Relaxed structures from a DFT study of CF4 adsorbed on Si(100)-(2×1), with one OH and one H on each dimer, and every OH on the same side of the row

They can include metastable forms and reference structures, such as a clean host or a free molecule. Learned potentials proposed many of the starting structures, and made any amorphous part.

A slab (CF4H24O4Si56), relaxed in r2SCAN+rVV10 with the first 32 atoms held:
89
Lattice="10.8715 0 0 0 10.8715 0 0 0 28" pbc="T T F"
H 0.806 0.806 5.006
H 6.239 0.804 5
H 1.912 1.912 5.006
H 7.35 1.914 5
H 3.524 3.524 5.006
H 8.957 3.522 5
H 4.63 4.63 5.006
H 10.068 4.632 5
H 0.804 6.239 5
H 6.242 6.242 5.006
H 7.348 7.348 5.006
H 1.914 7.35 5
H 3.522 8.957 5
H 8.959 8.959 5.006
H 4.632 10.068 5
H 10.066 10.066 5.006
Si 0 0 5.928
Si 5.436 0 5.928
Si 2.718 2.718 5.928
Si 8.154 2.718 5.928
Si 0 5.436 5.928
Si 5.436 5.436 5.928
Si 2.718 8.154 5.928
Si 8.154 8.154 5.928
Si 4.077 1.359 7.287
Si 9.513 1.359 7.287
Si 1.359 4.077 7.287
Si 6.795 4.077 7.287
Si 4.077 6.795 7.287
Si 9.513 6.795 7.287
Si 1.359 9.513 7.287
Si 6.795 9.513 7.287
Si 8.133 0.023 8.644
Si 5.46 2.697 8.643
Si 10.849 2.74 8.644
Si 8.174 5.412 8.643
Si 2.696 5.46 8.643
Si 0.023 8.135 8.644
Si 5.412 8.176 8.643
Si 2.737 10.849 8.644
Si 1.353 1.354 9.924
Si 4.08 4.08 9.919
Si 6.79 6.791 9.92
Si 9.515 9.517 9.924
Si 6.799 1.362 10.08
Si 9.511 4.075 10.08
Si 1.361 6.799 10.079
Si 4.074 9.512 10.079
Si 2.734 2.702 11.228
Si 5.44 5.429 11.249
Si 8.167 8.136 11.229
Si 0.003 10.866 11.259
Si 8.16 2.714 11.486
Si 0.004 5.434 11.469
Si 2.721 8.152 11.485
Si 5.441 10.869 11.469
Si 4.017 1.423 12.723
Si 1.436 3.994 12.694
Si 6.731 4.144 12.733
Si 4.146 6.719 12.737
Si 9.45 6.858 12.725
Si 6.869 9.427 12.696
Si 1.295 9.579 12.742
Si 9.581 1.283 12.752
Si 2.226 0.507 13.943
Si 0.513 2.223 13.948
Si 4.935 3.218 13.939
Si 3.206 4.914 13.939
Si 7.655 5.94 13.941
Si 5.941 7.653 13.945
Si 10.367 8.65 13.945
Si 8.633 10.347 13.949
H 2.617 0.148 15.339
H 5.294 2.85 15.343
H 8.024 5.577 15.343
H 10.726 8.261 15.342
O 0.04 2.673 15.481
O 2.637 5.263 15.468
O 5.448 8.076 15.478
O 8.036 10.687 15.467
H 0.576 3.362 15.888
H 5.988 8.742 15.915
H 8.544 0.426 16.009
H 3.179 5.853 16
F 0.137 10.737 16.748
C 10.829 0.517 17.887
F 9.655 1.14 17.852
F 0.924 1.398 18.061
F 10.832 10.526 18.89
